Relaxed point defects in MgY2Te4 (Imma)

Each is one defect in a periodic cell, named by the atoms that it adds and removes. Nearby atoms may have rearranged, and its site needn't be the most stable one. Unless it was free, the lattice is the bulk crystal's, which may come from another functional.

One Te vacancy (Mg8Te31Y16, charge +2), relaxed in r2SCAN+rVV10:
55
Lattice="-8.6268 -8.6795 0 -8.6268 8.6795 0 -8.6268 0 -11.8907" pbc="T T T"
Te -15.199 -6.552 -11.791
Mg -17.256 0.02 -11.826
Te -10.685 2.129 -11.787
Te -19.394 2.202 -11.761
Te -15.116 2.201 -11.764
Te -17.252 -4.36 -8.989
Te -17.255 0.057 -9.01
Te -17.253 4.504 -8.978
Te -13.075 -4.465 -8.87
Y -11.033 -2.374 -8.887
Y -19.364 -2.161 -8.937
Y -15.143 -2.159 -8.936
Te -21.611 -0.017 -8.852
Te -12.892 -0.015 -8.855
Te -12.805 4.214 -8.87
Y -14.845 6.306 -8.887
Te -10.768 2.108 -6.057
Te -6.486 2.106 -6.056
Te -19.464 2.204 -6.089
Te -15.046 2.204 -6.088
Y -17.255 0.025 -6.02
Mg -12.992 -4.365 -5.933
Y -8.628 -4.326 -5.932
Te -15.057 -2.165 -5.865
Te -10.814 -2.133 -5.876
Te -6.442 -2.132 -5.876
Mg -21.54 0.011 -5.93
Mg -12.969 0.01 -5.931
Mg -12.897 4.32 -5.932
Y -8.627 4.345 -5.939
Te -10.824 6.513 -5.867
Y -8.63 -0.013 -5.618
Y -10.78 -6.502 -3.01
Te -12.936 -4.289 -3.047
Te -17.257 -0.032 -3.049
Te -12.943 0.008 -3.032
Te -4.314 0.008 -3.031
Y -15.105 2.176 -3.011
Te -12.95 4.39 -3.048
Te -8.629 -4.318 -2.926
Y -10.807 2.221 -2.945
Y -6.45 2.219 -2.945
Te -8.628 4.38 -2.91
Te -8.63 0.012 -2.771
Mg -17.254 0.02 -0.337
Te -10.745 -2.16 -0.117
Te -6.51 -2.158 -0.117
Y -4.367 -4.35 -0.045
Y -12.892 -4.35 -0.044
Mg -8.633 -4.311 -0.017
Y -12.943 0.003 -0.009
Y -4.311 0.002 -0.011
Mg -8.623 4.331 -0.018
Te -10.714 6.543 -0.012
Te -6.545 6.545 -0.01

One Y vacancy (Mg8Te32Y15, charge -3), relaxed in r2SCAN+rVV10:
55
Lattice="-8.6268 -8.6795 0 -8.6268 8.6795 0 -8.6268 0 -11.8907" pbc="T T T"
Te -15.127 -6.507 -11.808
Te -19.387 2.189 -11.79
Te -15.114 2.189 -11.79
Te -10.747 2.171 -11.809
Mg -17.251 8.637 -11.843
Te -17.252 -4.344 -9.005
Te -17.248 0.007 -9.012
Te -8.622 0.024 -9.046
Te -17.25 4.348 -8.98
Te -12.93 -4.311 -8.904
Y -19.417 -2.171 -8.913
Y -15.084 -2.172 -8.913
Y -10.736 -2.097 -8.876
Te -21.549 0.026 -8.874
Te -12.953 0.027 -8.878
Te -12.947 4.37 -8.904
Y -15.139 6.582 -8.878
Te -14.961 -6.418 -6.048
Mg -12.823 0.001 -5.95
Te -19.417 2.151 -6.04
Te -15.086 2.152 -6.04
Te -10.913 2.262 -6.045
Y -8.625 4.236 -5.962
Mg -12.935 4.343 -5.95
Mg -12.936 -4.337 -5.95
Y -8.625 -4.23 -5.935
Te -10.914 -2.255 -5.856
Te -15.085 -2.149 -5.858
Y -17.251 0.002 -5.95
Mg -4.434 0.008 -5.948
Te -14.96 6.422 -5.854
Te -10.789 6.533 -5.859
Y -10.79 -6.504 -2.985
Te -12.943 -4.364 -2.997
Te -12.952 -0.022 -3.023
Te -4.294 -0.024 -3.024
Y -10.735 2.102 -3.022
Y -6.511 2.101 -3.022
Y -15.082 2.176 -2.985
Te -12.927 4.315 -2.997
Te -8.623 -4.335 -2.893
Te -17.25 -0.002 -2.886
Te -8.626 -0.021 -2.852
Te -8.621 4.334 -2.918
Te -15.115 -2.185 -0.111
Te -10.747 -2.17 -0.091
Te -6.5 -2.168 -0.09
Mg -8.625 0.045 -0.056
Te -10.76 6.494 -0.107
Y -12.943 -4.338 -0.005
Mg -8.624 -4.338 -0.001
Y -12.937 0.002 -0.003
Y -4.311 0.002 -0.005
Y -12.932 4.341 -0.005
Mg -8.625 4.341 -0.001

One interstitial Te atom (Mg8Te33Y16, charge -2), loosely relaxed in r2SCAN+rVV10:
57
Lattice="-8.6268 -8.6795 0 -8.6268 8.6795 0 -8.6268 0 -11.8907" pbc="T T T"
Mg -17.312 -4.504 -11.853
Te -15.164 2.121 -11.882
Y -12.939 4.243 -11.882
Te -15.113 -6.576 -11.788
Y -21.547 -0.064 -11.841
Te -10.787 2.014 -11.811
Y -21.547 4.29 -11.84
Mg -17.198 4.33 -11.795
Te -19.365 2.125 -11.554
Te -13.608 -0.125 -9.38
Y -15.244 -2.414 -9.051
Te -8.298 -0.097 -9.118
Te -17.337 -0.105 -9.01
Te -17.353 4.397 -8.962
Te -17.37 -4.546 -8.881
Y -19.417 -2.291 -8.888
Y -10.915 -1.908 -8.873
Te -12.93 4.22 -8.852
Y -15.049 6.369 -8.895
Te -12.905 -4.332 -8.831
Te -21.532 -0.082 -8.849
Te -11.235 0.867 -7.794
Te -15.055 -6.464 -6.079
Y -8.861 0.235 -6.069
Te -19.417 2.158 -6.071
Mg -21.589 0.043 -6.04
Y -17.221 0.031 -6.009
Te -14.989 2.18 -6.035
Y -17.223 4.338 -5.956
Mg -12.867 -4.33 -5.949
Te -14.928 -2.056 -5.933
Mg -13.015 4.49 -5.886
Y -17.074 -4.16 -5.792
Te -10.76 -2.283 -5.757
Te -6.476 -2.115 -5.849
Mg -12.93 0.013 -5.775
Te -10.782 6.592 -5.83
Te -10.701 2.782 -5.457
Te -4.303 -0.028 -3.21
Y -10.73 -6.569 -2.989
Te -12.87 -4.378 -3.038
Te -12.816 0.037 -2.959
Y -15.03 2.174 -2.962
Y -6.44 2.168 -3.02
Te -8.612 -4.412 -2.914
Te -17.165 -0.038 -2.944
Te -8.597 -0.007 -2.94
Te -12.928 4.379 -2.919
Y -10.627 2.237 -2.663
Te -8.467 4.431 -2.748
Y -4.418 -0.195 -0.26
Te -6.644 -2.393 -0.225
Te -10.749 -2.261 -0.082
Te -15.054 -2.242 -0.106
Te -10.731 6.476 -0.069
Mg -8.61 8.586 -0.051
Mg -8.61 -0.096 -0.023

One interstitial Y atom (Mg8Te32Y17, charge +3), loosely relaxed in r2SCAN+rVV10:
57
Lattice="-8.6268 -8.6795 0 -8.6268 8.6795 0 -8.6268 0 -11.8907" pbc="T T T"
Te -19.415 -2.17 -11.874
Te -15.185 -6.508 -11.819
Mg -17.231 -4.404 -11.797
Y -21.645 0.044 -11.8
Mg -17.233 0.064 -11.799
Te -19.409 2.155 -11.824
Te -15.188 2.169 -11.819
Te -10.782 2.184 -11.821
Y -13.021 4.294 -11.795
Y -10.814 -2.17 -9.1
Te -8.669 0.022 -9.051
Te -17.31 -4.348 -8.96
Te -17.306 0.009 -8.962
Te -17.295 4.321 -9.046
Te -12.965 -4.351 -8.922
Y -15.135 -2.17 -8.944
Te -12.963 0.012 -8.921
Y -15.135 6.512 -8.94
Y -19.457 -2.167 -8.781
Te -21.602 0.023 -8.838
Te -12.976 4.323 -8.834
Te -15.087 -6.506 -6.062
Te -10.865 -6.496 -6.06
Mg -13.045 -4.4 -6.084
Y -8.627 0.046 -6.087
Mg -13.045 0.052 -6.082
Te -15.087 2.167 -6.062
Te -10.866 2.155 -6.061
Y -17.255 4.295 -6.082
Te -10.857 -2.17 -6.008
Y -17.285 -0.004 -5.959
Mg -4.339 -0.017 -5.954
Y -8.661 4.345 -5.961
Mg -12.966 4.352 -5.955
Te -15.061 -2.169 -5.862
Te -6.497 -2.167 -5.859
Te -10.855 6.512 -5.759
Te -12.984 -4.321 -3.052
Te -4.389 -0.004 -3.06
Te -13.014 4.345 -3.065
Y -10.825 -6.585 -2.996
Y -10.825 -2.171 -2.996
Te -12.98 -0.019 -3.05
Y -15.137 2.171 -2.994
Y -10.824 2.247 -2.998
Y -6.511 2.17 -2.994
Te -8.666 -4.319 -2.939
Te -17.26 -0.006 -2.929
Te -8.667 -0.02 -2.939
Te -8.634 4.347 -2.934
Te -10.792 6.508 -0.236
Te -15.15 -2.17 -0.13
Te -6.587 -2.169 -0.135
Y -4.364 -4.334 -0.035
Y -4.364 -0.005 -0.034
Mg -0.053 -0.016 -0.04
Mg -8.679 4.358 -0.04

Te in place of one Y atom (Mg8Te33Y15, charge -1), loosely relaxed in r2SCAN+rVV10:
56
Lattice="-8.6268 -8.6795 0 -8.6268 8.6795 0 -8.6268 0 -11.8907" pbc="T T T"
Mg -17.253 -4.324 -11.861
Mg -17.259 -0.087 -11.877
Y -21.564 0.015 -11.88
Y -21.553 4.317 -11.858
Mg -17.249 4.329 -11.87
Te -15.164 -6.523 -11.759
Te -19.331 2.156 -11.813
Te -15.171 2.159 -11.847
Te -10.72 2.16 -11.799
Te -17.224 -4.334 -8.984
Te -17.236 0.025 -9.002
Te -12.903 4.313 -8.953
Te -12.909 -4.319 -8.86
Y -19.391 -2.176 -8.916
Y -15.08 -2.152 -8.904
Y -10.769 -2.085 -8.946
Te -21.513 0.036 -8.876
Te -8.586 0.01 -8.88
Te -12.961 0.067 -8.911
Te -17.263 4.401 -8.906
Y -15.043 6.529 -8.878
Te -15.11 -6.587 -6.077
Te -10.85 2.228 -6.064
Mg -12.93 -8.603 -5.962
Mg -13.127 -4.641 -5.978
Y -17.229 0.054 -5.967
Mg -13.052 0.266 -5.977
Te -19.387 2.251 -6.048
Te -15.121 2.286 -6.028
Mg -12.733 4.265 -5.984
Y -8.607 -4.018 -5.866
Te -19.341 -2.131 -5.857
Te -11.345 -2.094 -5.867
Y -8.622 4.287 -5.941
Te -14.586 6.35 -5.855
Te -15.077 -2.157 -5.847
Te -8.845 -0.919 -5.812
Te -12.952 -4.333 -3.054
Y -6.472 2.151 -3.055
Y -10.768 -6.48 -2.99
Te -12.981 0.046 -3.012
Te -4.281 0.014 -3.031
Y -15.106 2.234 -2.96
Y -10.798 2.195 -3.03
Te -12.932 4.363 -2.953
Te -8.643 -4.252 -2.869
Te -17.239 0.024 -2.925
Te -8.642 -0.025 -2.911
Te -8.609 4.35 -2.902
Te -15.135 -2.168 -0.087
Te -10.76 -2.171 -0.108
Te -6.488 -2.177 -0.092
Te -10.747 6.511 -0.111
Y -12.947 -4.344 -0.03
Y -4.322 0.021 -0.017
Mg -8.626 8.636 -0.046

Te in place of one Y atom (Mg8Te33Y15, charge -3), loosely relaxed in r2SCAN+rVV10:
56
Lattice="-8.6268 -8.6795 0 -8.6268 8.6795 0 -8.6268 0 -11.8907" pbc="T T T"
Te -15.128 -6.478 -11.881
Y -12.939 -4.351 -11.858
Mg -17.266 -4.308 -11.885
Y -12.931 0.017 -11.855
Mg -17.223 4.297 -11.868
Y -21.576 -0.004 -11.847
Te -10.736 2.177 -11.793
Y -12.957 4.332 -11.845
Te -19.391 2.182 -11.735
Te -15.12 2.164 -11.734
Te -8.027 0.559 -9.384
Te -17.241 -4.297 -8.972
Te -17.23 0.024 -9.019
Te -17.228 4.38 -8.997
Te -13.001 -4.368 -8.857
Y -19.407 -2.168 -8.886
Y -15.084 -2.148 -8.878
Te -12.96 4.41 -8.865
Y -10.841 -2.207 -8.801
Te -12.912 0.041 -8.837
Te -21.443 0.054 -8.829
Y -15.149 6.669 -8.762
Te -9.045 -0.649 -7.113
Te -15.111 2.23 -6.062
Te -15.083 -6.543 -5.984
Y -17.255 0.065 -5.99
Te -19.407 2.213 -6.017
Te -10.919 2.268 -5.976
Mg -13.127 -4.543 -5.91
Y -8.627 -3.981 -5.949
Mg -12.845 -0.004 -5.907
Mg -4.377 0.016 -5.906
Mg -12.834 4.294 -5.915
Y -8.635 4.274 -5.912
Te -19.364 -2.129 -5.832
Te -15.132 -2.135 -5.832
Te -11.248 -2.476 -5.685
Te -14.707 6.328 -5.741
Y -10.786 -6.466 -2.976
Te -12.972 0.005 -2.982
Te -4.263 -0.014 -2.976
Y -10.732 2.107 -2.954
Y -6.525 2.073 -2.957
Y -15.071 2.228 -3.046
Te -13.007 -4.399 -2.935
Te -8.619 -4.296 -2.888
Te -17.237 0.034 -2.942
Te -12.877 4.332 -2.924
Te -8.613 4.346 -2.863
Te -8.643 -0.046 -2.839
Te -10.762 -2.174 -0.071
Te -6.486 -2.163 -0.058
Mg -8.631 0.021 -0.051
Mg -8.696 8.521 -0.144
Te -10.752 6.504 -0.02
Te -6.491 6.49 -0.043

Te in place of one Y atom (Mg8Te33Y15, charge -5), relaxed in r2SCAN+rVV10:
56
Lattice="-8.6268 -8.6795 0 -8.6268 8.6795 0 -8.6268 0 -11.8907" pbc="T T T"
Te -15.104 -6.453 -11.87
Te -19.405 -6.446 -11.861
Y -21.585 -4.307 -11.875
Mg -17.254 -4.339 -11.856
Y -12.929 -4.305 -11.882
Y -21.593 0.039 -11.835
Y -12.911 0.042 -11.819
Mg -17.253 4.419 -11.808
Te -19.391 2.208 -11.738
Te -15.12 2.203 -11.732
Te -8.635 0.196 -9.591
Te -17.253 0.021 -9.06
Te -17.257 -4.311 -8.967
Te -17.25 4.375 -8.959
Te -12.922 -4.253 -8.913
Y -19.447 -2.152 -8.893
Y -15.068 -2.154 -8.89
Te -12.976 4.434 -8.907
Te -21.547 0.083 -8.818
Te -12.967 0.077 -8.798
Y -10.614 -1.946 -8.684
Y -15.276 6.754 -8.675
Te -8.646 -0.971 -6.557
Y -17.246 0.127 -6.057
Te -10.824 -6.488 -6.034
Mg -13.214 -4.596 -6.03
Te -10.766 2.137 -5.991
Te -6.499 2.111 -5.988
Te -15.086 2.232 -6.037
Mg -12.689 4.11 -6.013
Y -8.618 -3.891 -5.892
Te -19.329 -2.119 -5.863
Te -15.168 -2.118 -5.859
Mg -12.709 -0.086 -5.895
Mg -4.424 -0.056 -5.892
Y -8.618 4.297 -5.911
Te -11.389 -2.606 -5.753
Te -14.491 6.125 -5.743
Y -10.831 -6.424 -3.008
Te -13.054 -4.378 -2.954
Te -12.971 0.014 -2.978
Te -4.286 0.009 -2.955
Te -17.256 0.079 -3.046
Y -15.057 2.26 -3.02
Te -12.836 4.312 -2.962
Y -10.727 2.116 -2.948
Y -6.53 2.107 -2.944
Te -8.632 -4.29 -2.835
Te -8.634 -0.018 -2.8
Te -8.625 4.369 -2.846
Mg -17.249 -0.152 -0.339
Te -10.767 -2.133 -0.065
Te -6.489 -2.129 -0.062
Te -15.096 -2.157 -0.016
Mg -8.63 0.09 -0.041
Te -10.785 6.519 -0.019

Te in place of one Y atom (Mg8Te33Y15, charge -2, atomic moments summing to 0.6 μB), loosely relaxed in r2SCAN+rVV10:
56
Lattice="-8.6268 -8.6795 0 -8.6268 8.6795 0 -8.6268 0 -11.8907" pbc="T T T"
Mg -17.25 -4.305 -11.881
Y -12.912 -4.312 -11.877
Y -21.571 0.041 -11.864
Mg -17.247 0.017 -11.882
Y -12.926 0.032 -11.88
Mg -17.247 4.354 -11.884
Te -19.358 -6.472 -11.818
Te -15.139 -6.463 -11.8
Te -19.367 2.205 -11.774
Te -15.125 2.203 -11.791
Te -8.581 0.11 -9.154
Te -17.229 -4.319 -8.99
Te -17.239 0.027 -8.996
Te -17.256 4.389 -8.954
Te -12.898 -4.29 -8.881
Y -19.406 -2.165 -8.921
Y -15.066 -2.152 -8.907
Te -21.522 0.054 -8.862
Te -12.965 0.08 -8.886
Te -12.935 4.363 -8.919
Y -15.116 6.602 -8.862
Y -10.709 -2.025 -8.826
Te -6.478 2.091 -6.056
Te -19.416 2.211 -6.053
Mg -13.141 -4.61 -5.996
Te -8.822 -1.265 -5.978
Y -17.244 0.025 -5.971
Mg -13 0.242 -5.959
Te -15.083 2.225 -6.04
Te -10.812 2.168 -6.044
Mg -12.714 4.224 -5.984
Mg -12.947 -8.596 -5.943
Y -8.6 -4.22 -5.917
Y -8.62 4.256 -5.946
Te -10.733 6.524 -5.856
Te -15.117 -2.166 -5.846
Te -11.47 -2.157 -5.813
Te -14.592 6.392 -5.84
Y -10.786 -6.463 -2.983
Te -12.983 -4.358 -3.034
Te -12.986 0.049 -2.989
Te -4.27 0.015 -3.01
Y -10.749 2.145 -2.994
Y -6.51 2.116 -3.008
Y -15.086 2.247 -2.961
Te -12.895 4.351 -2.992
Te -8.64 -4.254 -2.901
Te -17.241 0.04 -2.934
Te -8.617 4.356 -2.902
Te -8.635 -0.002 -2.789
Te -15.111 -2.16 -0.092
Te -6.484 -2.15 -0.085
Te -10.759 -2.146 -0.099
Mg -17.25 -0.044 -0.089
Te -10.747 6.526 -0.058
Y -12.948 -4.315 -0.016

Te in place of one Y atom (Mg8Te33Y15, charge -4, atomic moments summing to 0.6 μB), loosely relaxed in r2SCAN+rVV10:
56
Lattice="-8.6268 -8.6795 0 -8.6268 8.6795 0 -8.6268 0 -11.8907" pbc="T T T"
Te -19.399 -6.436 -11.854
Te -15.108 -6.437 -11.856
Mg -17.253 -4.324 -11.858
Y -21.595 0.044 -11.836
Y -12.909 0.044 -11.832
Mg -17.253 4.398 -11.827
Te -19.395 2.213 -11.747
Te -15.112 2.21 -11.745
Te -8.62 0.189 -9.497
Te -17.254 -4.315 -8.973
Te -17.251 0.025 -9.037
Te -17.253 4.364 -8.954
Te -12.905 -4.257 -8.92
Y -19.44 -2.156 -8.904
Y -15.067 -2.156 -8.901
Te -12.981 4.426 -8.923
Te -21.551 0.069 -8.821
Te -12.957 0.07 -8.817
Y -10.622 -1.967 -8.709
Y -15.259 6.712 -8.71
Te -8.652 -1.105 -6.338
Mg -13.19 -4.572 -6.044
Y -17.251 0.095 -6.032
Te -10.783 2.119 -6.017
Te -6.482 2.105 -6.015
Te -19.436 2.209 -6.043
Te -15.073 2.211 -6.044
Mg -12.704 4.12 -6.04
Y -8.625 -4.004 -5.883
Te -19.342 -2.137 -5.861
Te -15.161 -2.141 -5.856
Mg -12.875 0.011 -5.9
Mg -4.36 0.009 -5.899
Y -8.627 4.27 -5.924
Te -11.363 -2.475 -5.754
Te -14.521 6.211 -5.76
Y -10.82 -6.424 -3.001
Te -13.044 -4.368 -2.999
Te -12.98 0.016 -2.975
Te -4.272 0.014 -2.967
Te -17.255 0.071 -3.013
Y -10.725 2.107 -2.961
Y -6.53 2.101 -2.96
Y -15.06 2.257 -3.003
Te -12.837 4.318 -2.998
Te -8.625 4.359 -2.867
Te -8.628 -4.275 -2.848
Te -8.63 -0.013 -2.774
Mg -17.248 -0.13 -0.272
Te -10.768 -2.128 -0.074
Te -6.486 -2.127 -0.071
Y -12.958 -4.3 -0.011
Y -4.296 -4.298 -0.009
Te -15.106 -2.16 -0.026
Mg -8.627 0.092 -0.018
Te -10.772 6.52 -0.023

Te in place of one Mg atom (Mg7Te33Y16, charge +1, atomic moments summing to 0.7 μB), loosely relaxed in r2SCAN+rVV10:
56
Lattice="-8.6268 -8.6795 0 -8.6268 8.6795 0 -8.6268 0 -11.8907" pbc="T T T"
Mg -17.251 0.001 -11.889
Te -8.622 -0.002 -11.876
Te -15.077 -6.49 -11.787
Te -19.358 2.189 -11.785
Te -15.149 2.188 -11.783
Te -10.817 2.203 -11.79
Te -17.252 -4.37 -8.99
Te -17.25 0.009 -9.012
Te -17.256 4.339 -8.989
Te -12.954 -4.378 -8.865
Y -19.409 -2.189 -8.923
Y -15.096 -2.189 -8.924
Y -10.812 -2.196 -8.899
Te -21.566 0.003 -8.871
Te -12.939 0.003 -8.871
Te -8.626 0.014 -8.928
Te -12.924 4.301 -8.857
Y -15.065 6.479 -8.906
Te -15.064 -6.519 -6.058
Te -19.45 2.166 -6.075
Te -15.055 2.167 -6.074
Te -10.815 2.158 -6.059
Y -17.253 -4.341 -5.955
Mg -12.955 -4.34 -5.951
Mg -21.567 -0.001 -5.953
Y -17.252 0.002 -6.042
Mg -12.938 -0.001 -5.954
Y -17.253 4.336 -5.954
Mg -12.924 4.339 -5.945
Te -15.062 -2.161 -5.845
Te -10.822 -2.171 -5.833
Te -6.432 -2.17 -5.835
Y -8.626 -0.005 -5.841
Te -10.816 6.517 -5.841
Y -10.81 -6.481 -3.004
Te -12.952 -4.3 -3.04
Te -17.254 -0.009 -2.961
Te -12.938 -0.001 -3.036
Te -4.315 0 -3.036
Y -15.071 2.194 -3.007
Y -10.783 2.193 -2.979
Y -6.469 2.195 -2.977
Te -12.928 4.38 -3.033
Te -8.623 -4.334 -2.922
Te -8.627 -0.005 -2.878
Te -8.628 4.374 -2.92
Te -15.06 -2.207 -0.122
Te -10.727 -2.188 -0.117
Te -6.522 -2.192 -0.117
Te -10.799 6.49 -0.119
Y -12.936 -4.341 -0.002
Mg -8.633 -4.318 -0.01
Y -12.871 -0.007 -0.009
Y -4.381 0.003 -0.01
Y -12.939 4.34 -0.002
Mg -8.621 4.319 -0.011

Y in place of one Te atom (Mg8Te31Y17, charge +1), loosely relaxed in r2SCAN+rVV10:
56
Lattice="-8.6268 -8.6795 0 -8.6268 8.6795 0 -8.6268 0 -11.8907" pbc="T T T"
Mg -17.24 0.001 -11.884
Y -21.553 4.331 -11.87
Te -15.147 -6.542 -11.766
Te -15.126 2.173 -11.824
Te -19.344 2.156 -11.737
Mg -8.479 0.002 -10.717
Te -17.188 -4.414 -9.012
Y -19.362 -2.152 -8.953
Y -10.768 -2.205 -8.971
Te -17.214 0 -9.016
Y -10.72 2.125 -8.979
Te -17.23 4.356 -9.031
Y -14.996 6.392 -8.953
Y -15.081 -2.17 -8.948
Te -21.607 -0.037 -8.875
Te -12.919 0.018 -8.897
Te -12.9 4.243 -8.854
Te -12.922 -4.333 -8.842
Te -19.431 2.163 -6.176
Te -15.067 -6.549 -6.117
Te -14.985 2.169 -6.067
Mg -12.903 -4.371 -5.968
Mg -21.513 0.018 -5.993
Te -10.759 2.125 -5.971
Y -17.227 4.33 -6.006
Y -17.196 -4.313 -5.881
Te -15.004 -2.183 -5.884
Te -10.791 -2.127 -5.915
Mg -12.988 -0.059 -5.877
Y -17.226 -0.019 -5.948
Te -15.025 6.52 -5.895
Te -10.825 6.474 -5.893
Y -8.562 -0.057 -5.826
Mg -12.993 4.412 -5.816
Y -10.741 -6.572 -3.134
Te -12.903 -4.332 -3.111
Te -4.305 -0.04 -3.122
Te -8.624 -4.349 -2.993
Te -17.253 -0.037 -2.97
Te -12.901 -0.03 -3.031
Y -15.128 2.101 -2.971
Y -6.432 2.17 -3.007
Te -12.926 4.319 -2.999
Te -8.605 -0.038 -2.89
Y -10.763 2.166 -2.876
Te -8.607 4.348 -2.913
Mg -8.544 -4.332 -0.154
Te -10.741 -6.55 -0.068
Y -12.949 -4.319 -0.116
Te -10.704 -2.219 -0.121
Te -6.523 -2.2 -0.121
Te -15.181 -2.142 -0.081
Y -4.334 -0.058 -0.143
Te -10.709 6.534 -0.103
Y -12.925 -0.029 -0.022
Mg -8.638 4.357 -0.038

Y in place of one Te atom (Mg8Te31Y17, charge +3), loosely relaxed in r2SCAN+rVV10:
56
Lattice="-8.6268 -8.6795 0 -8.6268 8.6795 0 -8.6268 0 -11.8907" pbc="T T T"
Mg -17.241 0.004 -11.859
Y -21.564 4.31 -11.889
Te -15.163 -6.531 -11.766
Te -15.083 2.162 -11.818
Te -19.355 2.151 -11.72
Mg -8.527 -0.055 -10.816
Te -17.216 -4.383 -9.008
Y -10.755 -2.248 -8.982
Te -17.188 0.005 -8.984
Y -10.734 2.143 -8.973
Te -17.207 4.338 -9.026
Y -15.041 6.419 -8.955
Te -12.937 -4.331 -8.861
Y -15.07 -2.164 -8.94
Y -19.373 -2.085 -8.944
Te -21.636 -0.024 -8.885
Te -12.882 0.006 -8.905
Te -12.891 4.287 -8.877
Te -19.43 2.159 -6.187
Te -15.086 -6.556 -6.11
Te -14.985 2.159 -6.073
Mg -12.905 -4.391 -5.977
Mg -21.515 0.005 -5.994
Te -10.754 2.109 -5.959
Y -17.228 4.309 -5.989
Y -17.196 -4.317 -5.866
Te -15.017 -2.196 -5.878
Te -10.773 -2.138 -5.931
Mg -12.987 -0.079 -5.866
Y -17.219 -0.012 -5.911
Te -15.035 6.496 -5.907
Te -10.812 6.466 -5.887
Y -8.551 -0.074 -5.771
Mg -12.99 4.382 -5.825
Y -10.73 -6.563 -3.154
Te -12.907 -4.334 -3.11
Te -4.301 -0.032 -3.12
Te -8.627 -4.332 -2.993
Te -12.899 -0.028 -3.033
Y -15.128 2.113 -2.974
Y -6.436 2.173 -3
Te -12.918 4.321 -3.006
Te -17.256 -0.023 -2.946
Te -8.608 -0.031 -2.867
Te -8.61 4.345 -2.916
Y -10.77 2.167 -2.847
Y -12.955 -4.302 -0.15
Mg -8.531 -4.31 -0.163
Y -4.316 -0.069 -0.161
Te -10.72 -6.531 -0.06
Te -10.72 -2.195 -0.11
Te -6.503 -2.185 -0.111
Te -15.162 -2.144 -0.095
Te -10.715 6.52 -0.118
Y -12.943 -0.009 -0.036
Mg -8.626 4.349 -0.04

Y in place of one Te atom (Mg8Te31Y17, charge +5), relaxed in r2SCAN+rVV10:
56
Lattice="-8.6268 -8.6795 0 -8.6268 8.6795 0 -8.6268 0 -11.8907" pbc="T T T"
Te -15.223 -6.581 -11.773
Mg -17.244 0.036 -11.802
Te -15.05 2.177 -11.765
Te -19.375 2.184 -11.665
Te -17.242 -4.397 -8.981
Te -17.169 0.032 -9.003
Te -17.148 4.408 -8.995
Te -13.099 -4.513 -8.859
Y -10.949 -2.532 -8.911
Y -15.089 -2.18 -8.929
Y -19.369 -2.068 -8.935
Te -21.597 0.027 -8.856
Te -12.778 -0.045 -8.86
Y -10.857 2.293 -8.922
Te -12.929 4.307 -8.877
Y -14.932 6.448 -8.903
Te -19.424 2.177 -6.18
Te -6.497 2.076 -6.075
Te -14.963 2.168 -6.088
Mg -12.948 -4.414 -5.96
Y -17.213 0.009 -6.019
Y -17.203 4.308 -5.952
Te -15.018 -2.188 -5.867
Te -10.766 -2.148 -5.914
Mg -21.496 0.013 -5.946
Te -10.734 2.085 -5.942
Te -15.022 6.517 -5.866
Te -10.803 6.48 -5.875
Mg -12.997 -0.077 -5.827
Mg -12.968 4.396 -5.793
Y -8.567 4.367 -5.826
Y -8.552 -0.102 -5.529
Y -10.764 -6.515 -3.146
Te -12.904 -4.293 -3.109
Te -17.256 -0.042 -3.083
Te -4.281 -0.027 -3.077
Te -8.614 -4.333 -2.968
Te -12.885 -0.015 -3.002
Y -15.078 2.148 -3
Y -6.423 2.188 -2.957
Te -12.909 4.373 -2.989
Te -8.595 4.373 -2.871
Y -10.765 2.203 -2.806
Te -8.604 -0.017 -2.709
Mg -17.155 -0.126 -0.405
Y -12.936 -4.292 -0.169
Mg -8.546 -4.257 -0.147
Te -10.718 -2.188 -0.104
Te -6.49 -2.179 -0.101
Y -4.315 -0.058 -0.123
Te -10.674 -6.558 -0.007
Y -12.922 -0.001 -0.012
Y -12.99 4.286 -0.016
Mg -8.611 4.275 -0.009
Te -10.67 6.528 -0.013
Te -6.52 6.524 -0.045

Y in place of one Te atom (Mg8Te31Y17, charge +2, atomic moments summing to 0.5 μB), loosely relaxed in r2SCAN+rVV10:
56
Lattice="-8.6268 -8.6795 0 -8.6268 8.6795 0 -8.6268 0 -11.8907" pbc="T T T"
Mg -17.239 0.002 -11.881
Y -21.553 4.325 -11.88
Te -15.152 -6.536 -11.765
Te -15.111 2.166 -11.822
Te -19.35 2.15 -11.73
Mg -8.467 -0.003 -10.733
Te -17.199 -4.402 -9.011
Y -10.764 -2.221 -8.979
Y -19.368 -2.128 -8.952
Te -17.207 -0.002 -9.007
Y -10.725 2.13 -8.977
Te -17.225 4.349 -9.026
Te -12.927 -4.331 -8.854
Y -15.077 -2.169 -8.945
Te -21.619 -0.035 -8.88
Te -12.907 0.016 -8.898
Te -12.896 4.254 -8.866
Y -15.008 6.39 -8.949
Te -19.431 2.164 -6.18
Te -15.073 -6.551 -6.118
Te -14.988 2.168 -6.07
Mg -12.903 -4.372 -5.974
Mg -21.514 0.015 -5.994
Te -10.758 2.121 -5.964
Y -17.231 4.324 -5.994
Y -17.196 -4.313 -5.872
Te -15.011 -2.186 -5.881
Te -10.784 -2.129 -5.921
Mg -12.991 -0.063 -5.871
Y -17.225 -0.012 -5.936
Te -15.031 6.509 -5.895
Te -10.818 6.47 -5.892
Y -8.557 -0.06 -5.808
Mg -12.991 4.403 -5.818
Y -10.737 -6.571 -3.14
Te -12.906 -4.333 -3.114
Te -4.303 -0.04 -3.123
Te -8.625 -4.343 -2.992
Te -17.256 -0.036 -2.965
Te -12.9 -0.031 -3.031
Y -15.131 2.101 -2.973
Y -6.433 2.17 -3.005
Te -12.924 4.317 -3.001
Te -8.605 -0.036 -2.887
Y -10.766 2.165 -2.863
Te -8.608 4.345 -2.912
Mg -8.542 -4.321 -0.157
Y -4.324 -0.062 -0.152
Te -10.732 -6.54 -0.064
Y -12.953 -4.315 -0.134
Te -10.712 -2.209 -0.12
Te -6.513 -2.195 -0.118
Te -15.177 -2.142 -0.084
Te -10.711 6.528 -0.112
Y -12.934 -0.024 -0.027
Mg -8.636 4.353 -0.036
